Relaxed structures: Pnma SrZrO3(001) on Cmc21 Sr2Nb2O7(010)

1 cell of SrZrO3(001) on 2 of Sr2Nb2O7(010), with [100] along [001]; the film is strained by −1.9% and −3.4% in the plane and +2.0% along its normal. The learned potential PET-MAD placed the film on the substrate, for up to three pairs of terminations. DFT then relaxed up to 6 Å on each side of the interface, with the rest of the substrate held and the rest of the film rigid, and the same atoms of each slab alone.

The interface (16 Nb, 98 O, 30 Sr and 14 Zr atoms), relaxed in r2SCAN+rVV10:
158
Lattice="0 5.7132 0 -7.9218 0 0 0 0 60.48" pbc="T T F"
O -7.919 1.044 7.208
O -3.958 1.044 7.208
O -7.919 3.892 7.586
O -3.958 3.892 7.586
Sr -5.94 2.408 7.897
Sr -1.979 2.408 7.897
Nb -7.917 5.456 8.48
Nb -3.957 5.456 8.48
O -5.94 5.666 8.862
O -1.979 5.666 8.862
O -7.92 1.749 9.889
O -3.959 1.749 9.889
O -7.92 4.607 10.433
O -3.959 4.607 10.433
Nb -7.91 2.877 11.344
Nb -3.949 2.877 11.344
Sr -5.936 0.021 11.496
Sr -1.975 0.021 11.496
O -5.94 2.993 11.578
O -1.979 2.993 11.578
O -3.961 1.424 12.685
O 0 1.424 12.685
O -3.961 4.28 13.101
O 0 4.28 13.101
O -5.941 0.142 14.196
O -1.98 0.142 14.196
Sr -5.941 2.875 14.271
Sr -1.98 2.875 14.271
Nb -3.961 0.006 14.447
Nb 0 0.006 14.447
O -3.961 1.74 15.365
O 0 1.74 15.365
O -3.961 4.558 15.868
O 0 4.558 15.868
O -5.941 2.883 16.92
O -1.98 2.883 16.92
Nb -3.961 2.689 17.222
Nb 0 2.689 17.222
O -3.961 1.18 18.234
O 0 1.18 18.234
Sr -5.941 5.352 18.39
Sr -1.98 5.352 18.39
O -3.961 3.9 18.636
O 0 3.9 18.636
O -5.941 1.043 20.477
O -1.98 1.043 20.477
Sr -3.961 2.495 20.722
Sr 0 2.495 20.722
O -5.941 4.036 20.878
O -1.98 4.036 20.878
Nb -5.941 5.546 21.89
Nb -1.98 5.546 21.89
O -3.961 0.026 22.192
O 0 0.026 22.192
O -5.941 1.701 23.245
O -1.98 1.701 23.245
O -5.941 4.597 23.747
O -1.98 4.597 23.747
Nb -5.941 2.863 24.665
Nb -1.98 2.863 24.665
Sr -3.961 0.018 24.842
Sr 0 0.018 24.842
O -3.961 2.998 24.916
O 0 2.998 24.916
O -5.941 1.424 26.011
O -1.98 1.424 26.011
O -5.941 4.28 26.427
O -1.98 4.28 26.427
O -3.96 0.134 27.532
O -0.001 0.135 27.531
Sr -3.96 2.88 27.601
Sr -0.002 2.881 27.602
Nb -5.942 0.022 27.763
Nb -1.981 0.021 27.77
O -1.981 1.748 28.67
O -5.941 1.756 28.657
O -5.943 4.589 29.206
O -1.979 4.599 29.227
O -3.956 2.849 30.235
O -0.005 2.847 30.235
Nb -5.94 2.644 30.583
Nb -1.98 2.64 30.604
Sr -3.953 5.318 31.262
Sr -0.007 5.319 31.26
O -5.941 1.065 31.414
O -1.98 1.068 31.456
O -5.941 3.885 31.949
O -1.981 3.838 32.007
O -3.914 5.559 33.669
O -0.046 5.558 33.667
O -5.94 1.931 34.252
Sr -5.941 4.397 34.426
Sr -1.98 4.365 34.547
Zr -7.859 1.483 34.75
Zr -4.02 1.484 34.753
O -1.978 1.847 34.813
O -7.712 3.311 35.938
O -4.167 3.314 35.936
O -7.602 0.54 36.447
O -4.273 0.542 36.451
O -1.979 4.754 37.086
Sr -1.976 1.543 37.615
Zr -3.944 4.513 37.6
Zr -0.013 4.513 37.597
Sr -5.939 1.866 37.653
O -5.94 4.425 38.091
O -3.604 2.938 38.912
O -0.351 2.945 38.918
O -3.621 0.069 39.27
O -0.341 0.08 39.261
O -5.938 1.566 40.066
Sr -1.976 4.391 40.541
Zr -7.919 1.679 40.566
Zr -3.958 1.681 40.566
Sr -5.94 4.684 40.591
O -1.979 1.787 41.064
O -7.576 3.279 41.871
O -4.298 3.289 41.862
O -7.582 0.424 42.212
O -4.294 0.435 42.221
O -1.98 4.638 43.017
Sr -1.975 1.535 43.54
Sr -5.94 1.827 43.491
Zr -7.92 4.536 43.516
Zr -3.959 4.537 43.516
O -5.938 4.431 44.015
O -3.625 2.925 44.811
O -0.337 2.937 44.821
O -3.621 0.069 45.169
O -0.341 0.08 45.16
O -5.938 1.566 45.965
Sr -1.976 4.391 46.441
Zr -7.919 1.679 46.465
Zr -3.958 1.681 46.465
Sr -5.94 4.684 46.49
O -1.979 1.787 46.963
O -7.576 3.279 47.771
O -4.298 3.289 47.761
O -7.582 0.424 48.111
O -4.294 0.435 48.12
O -1.977 4.633 48.948
Sr -1.978 1.525 49.391
Sr -5.941 1.806 49.432
Zr -7.908 4.566 49.432
Zr -3.967 4.568 49.43
O -5.938 4.313 49.933
O -3.635 2.85 50.629
O -0.326 2.853 50.635
O -0.193 0.115 51.05
O -3.755 0.111 51.051
O -5.935 1.481 52.407
Zr -3.89 1.924 52.366
Zr -0.061 1.926 52.369
Sr -5.935 4.706 52.385
Sr -1.974 4.676 52.468
O -1.974 1.388 52.933
O -7.872 3.609 53.302
O -3.996 3.607 53.299

The strained slab of Pnma SrZrO3(001) alone (42 O, 14 Sr and 14 Zr atoms), relaxed in r2SCAN+rVV10:
70
Lattice="0 5.7132 0 -7.9218 0 0 0 0 33.6" pbc="T T F"
O -3.924 5.451 7.021
O -0.036 5.45 7.019
O -5.94 1.976 7.382
Zr -7.851 1.422 7.942
Zr -4.028 1.423 7.945
O -1.979 1.851 7.904
Sr -1.98 4.348 7.922
Sr -5.941 4.386 7.865
O -7.738 3.218 9.288
O -4.143 3.222 9.285
O -7.564 0.487 9.67
O -4.309 0.49 9.675
O -1.979 4.785 10.364
Sr -1.976 1.57 10.873
Sr -5.939 1.841 10.915
Zr -3.944 4.511 10.892
Zr -0.012 4.512 10.889
O -5.94 4.421 11.367
O -3.586 2.946 12.21
O -0.369 2.954 12.217
O -0.341 0.084 12.544
O -3.621 0.072 12.553
O -5.938 1.569 13.349
Zr -7.92 1.682 13.848
Zr -3.959 1.684 13.849
Sr -1.977 4.394 13.824
Sr -5.94 4.688 13.874
O -1.979 1.79 14.347
O -4.298 3.293 15.145
O -7.576 3.282 15.154
O -7.582 0.428 15.495
O -4.294 0.438 15.503
O -1.98 4.641 16.3
Sr -1.976 1.538 16.823
Sr -5.941 1.831 16.774
Zr -7.92 4.539 16.799
Zr -3.959 4.541 16.799
O -5.939 4.434 17.298
O -3.625 2.929 18.094
O -0.338 2.941 18.104
O -0.341 0.084 18.443
O -3.621 0.072 18.452
O -5.938 1.569 19.248
Zr -7.92 1.682 19.748
Zr -3.959 1.684 19.748
Sr -1.977 4.394 19.724
Sr -5.94 4.688 19.773
O -1.979 1.79 20.246
O -4.298 3.293 21.044
O -7.576 3.282 21.054
O -7.582 0.428 21.394
O -4.294 0.438 21.403
O -1.977 4.636 22.231
Sr -1.978 1.528 22.674
Sr -5.941 1.809 22.715
Zr -7.909 4.57 22.715
Zr -3.967 4.571 22.713
O -5.938 4.316 23.216
O -3.636 2.853 23.912
O -0.326 2.857 23.917
O -3.755 0.115 24.334
O -0.193 0.119 24.332
Zr -3.891 1.927 25.649
O -5.935 1.484 25.69
Zr -0.061 1.929 25.652
Sr -5.935 4.71 25.668
Sr -1.975 4.68 25.751
O -1.975 1.392 26.216
O -7.873 3.613 26.585
O -3.996 3.61 26.582

The interface (16 Nb, 98 O, 30 Sr and 14 Zr atoms), relaxed in r2SCAN+rVV10:
158
Lattice="0 5.7132 0 -7.9218 0 0 0 0 60.48" pbc="T T F"
O -7.919 1.044 7.394
O -3.958 1.044 7.394
O -7.919 3.892 7.771
O -3.958 3.892 7.771
Sr -5.94 2.408 8.083
Sr -1.979 2.408 8.083
Nb -7.917 5.456 8.665
Nb -3.957 5.456 8.665
O -5.94 5.666 9.047
O -1.979 5.666 9.047
O -7.92 1.749 10.074
O -3.959 1.749 10.074
O -7.92 4.607 10.619
O -3.959 4.607 10.619
Nb -7.91 2.877 11.53
Nb -3.949 2.877 11.53
Sr -5.936 0.021 11.681
Sr -1.975 0.021 11.681
O -5.94 2.993 11.764
O -1.979 2.993 11.764
O -3.961 1.424 12.871
O 0 1.424 12.871
O -3.961 4.28 13.287
O 0 4.28 13.287
O -5.941 0.142 14.382
O -1.98 0.142 14.382
Sr -5.941 2.875 14.456
Sr -1.98 2.875 14.456
Nb -3.961 0.006 14.633
Nb 0 0.006 14.633
O -3.961 1.74 15.551
O 0 1.74 15.551
O -3.961 4.558 16.053
O 0 4.558 16.053
O -5.941 2.883 17.106
O -1.98 2.883 17.106
Nb -3.961 2.689 17.408
Nb 0 2.689 17.408
O -3.961 1.18 18.42
O 0 1.18 18.42
Sr -5.941 5.352 18.576
Sr -1.98 5.352 18.576
O -3.961 3.9 18.821
O 0 3.9 18.821
O -5.941 1.043 20.662
O -1.98 1.043 20.662
Sr -3.961 2.495 20.907
Sr 0 2.495 20.907
O -5.941 4.036 21.064
O -1.98 4.036 21.064
Nb -5.941 5.546 22.075
Nb -1.98 5.546 22.075
O -3.961 0.026 22.378
O 0 0.026 22.378
O -5.941 1.701 23.43
O -1.98 1.701 23.43
O -5.941 4.597 23.933
O -1.98 4.597 23.933
Nb -5.941 2.863 24.851
Nb -1.98 2.863 24.851
Sr -3.961 0.018 25.027
Sr 0 0.018 25.027
O -3.961 2.998 25.102
O 0 2.998 25.102
O -5.941 1.424 26.197
O -1.98 1.424 26.197
O -5.941 4.28 26.613
O -1.98 4.28 26.613
O 0 0.064 27.748
O -3.96 0.225 27.682
Sr -7.912 2.939 27.809
Sr -3.957 2.908 27.835
Nb -5.928 0.053 27.931
Nb -1.985 0.059 27.937
O -6.02 1.719 28.915
O -1.907 1.746 28.872
O -5.801 4.579 29.352
O -2.123 4.603 29.383
O -3.955 2.526 30.385
O -7.913 3.098 30.458
Nb -5.902 2.776 30.82
Nb -1.978 2.78 30.812
Sr -3.921 0.029 31.274
Sr -7.851 5.41 31.331
O -1.742 1.219 31.677
O -6.145 1.316 31.868
O -5.591 4.093 32.019
O -2.359 3.993 32.126
O -3.852 0.941 33.508
O -7.766 4.708 33.59
O -1.648 2.489 34.356
Zr -3.652 2.634 34.501
Sr -1.772 0.015 34.554
Sr -5.753 5.679 34.557
Zr -7.687 3.032 34.669
O -5.646 3.012 34.811
O -7.684 1.188 35.829
O -3.316 4.302 35.947
O -3.581 1.542 36.173
O -0.053 3.994 36.351
O -5.652 5.42 37.04
Sr -1.781 2.739 37.505
Sr -5.635 2.897 37.454
Zr -7.609 5.707 37.541
Zr -3.702 5.664 37.516
O -1.696 0.089 37.948
O -7.268 1.565 38.818
O -4.044 1.515 38.891
O -7.287 4.427 39.171
O -4.007 4.415 39.161
O -1.682 2.93 39.967
Sr -5.642 0.105 40.442
Zr -7.624 2.815 40.467
Zr -3.663 2.817 40.466
Sr -1.684 5.524 40.491
O -5.645 2.708 40.965
O -3.32 1.217 41.772
O -0.042 1.206 41.763
O -3.326 4.071 42.112
O -0.038 4.061 42.121
O -5.645 5.571 42.917
Sr -1.684 2.669 43.392
Sr -5.641 2.961 43.441
Zr -7.625 5.672 43.416
Zr -3.664 5.673 43.416
O -1.682 0.065 43.915
O -7.291 1.57 44.712
O -4.003 1.558 44.722
O -7.287 4.427 45.07
O -4.007 4.415 45.061
O -1.682 2.93 45.866
Sr -5.642 0.105 46.341
Zr -7.624 2.815 46.366
Zr -3.663 2.817 46.365
Sr -1.684 5.524 46.39
O -5.645 2.708 46.864
O -3.32 1.217 47.671
O -0.042 1.206 47.662
O -3.326 4.071 48.011
O -0.038 4.061 48.02
O -5.648 5.67 48.807
Sr -1.686 2.699 49.348
Sr -5.607 2.876 49.295
Zr -7.617 5.623 49.328
Zr -3.668 5.697 49.315
O -1.682 0.025 49.793
O -7.369 1.662 50.501
O -4.075 4.204 50.701
O -3.914 1.411 50.829
O -7.321 4.448 51.033
O -1.679 2.897 52.11
Zr -7.561 2.603 52.238
Sr -1.662 5.66 52.247
Zr -3.724 3.124 52.302
Sr -5.604 0.055 52.386
O -5.618 2.713 52.836
O -7.722 0.941 53.233
O -3.592 4.773 53.328

The strained slab of Pnma SrZrO3(001) alone (42 O, 14 Sr and 14 Zr atoms), relaxed in r2SCAN+rVV10:
70
Lattice="0 5.7132 0 -7.9218 0 0 0 0 33.6" pbc="T T F"
O -3.648 0.922 6.909
O -7.444 4.761 6.966
O -1.62 2.976 7.364
Sr -1.631 5.645 7.835
Zr -3.513 2.577 7.908
Sr -5.583 0.034 7.971
Zr -7.599 3.102 7.951
O -5.556 2.829 8.09
O -7.831 1.258 9.179
O -3.314 4.298 9.379
O -3.184 1.518 9.537
O -7.802 4.048 9.685
O -5.556 5.66 10.416
Zr -3.57 0.001 10.901
Zr -7.541 0.068 10.883
Sr -1.609 2.825 10.909
Sr -5.543 2.989 10.852
O -1.59 0.023 11.396
O -7.212 1.645 12.165
O -3.941 1.591 12.246
O -7.198 4.484 12.543
O -3.918 4.473 12.534
O -1.593 2.987 13.34
Sr -5.554 0.162 13.815
Zr -7.536 2.872 13.84
Zr -3.575 2.874 13.839
Sr -1.596 5.582 13.864
O -5.556 2.766 14.338
O -7.875 1.264 15.136
O -3.232 1.274 15.145
O -7.871 4.118 15.494
O -3.238 4.128 15.485
O -5.557 5.629 16.29
Zr -7.536 0.016 16.789
Zr -3.575 0.017 16.789
Sr -1.596 2.726 16.765
Sr -5.553 3.018 16.814
O -1.594 0.122 17.288
O -7.203 1.628 18.085
O -3.915 1.616 18.095
O -7.198 4.484 18.443
O -3.918 4.473 18.433
O -1.593 2.987 19.239
Sr -5.554 0.162 19.714
Zr -7.536 2.872 19.739
Zr -3.575 2.874 19.738
Sr -1.596 5.582 19.763
O -5.556 2.766 20.237
O -7.875 1.264 21.035
O -3.232 1.274 21.044
O -7.871 4.118 21.393
O -3.238 4.128 21.384
O -5.559 0.014 22.179
Zr -3.58 0.041 22.688
Sr -1.598 2.756 22.721
Sr -5.518 2.933 22.668
Zr -7.529 5.68 22.701
O -1.593 0.082 23.166
O -7.28 1.719 23.874
O -3.987 4.261 24.074
O -3.826 1.468 24.202
O -7.233 4.505 24.406
O -1.59 2.954 25.483
Sr -1.574 0.004 25.62
Zr -7.472 2.661 25.611
Zr -3.636 3.182 25.675
Sr -5.516 0.112 25.759
O -5.53 2.771 26.209
O -7.634 0.998 26.605
O -3.504 4.83 26.701
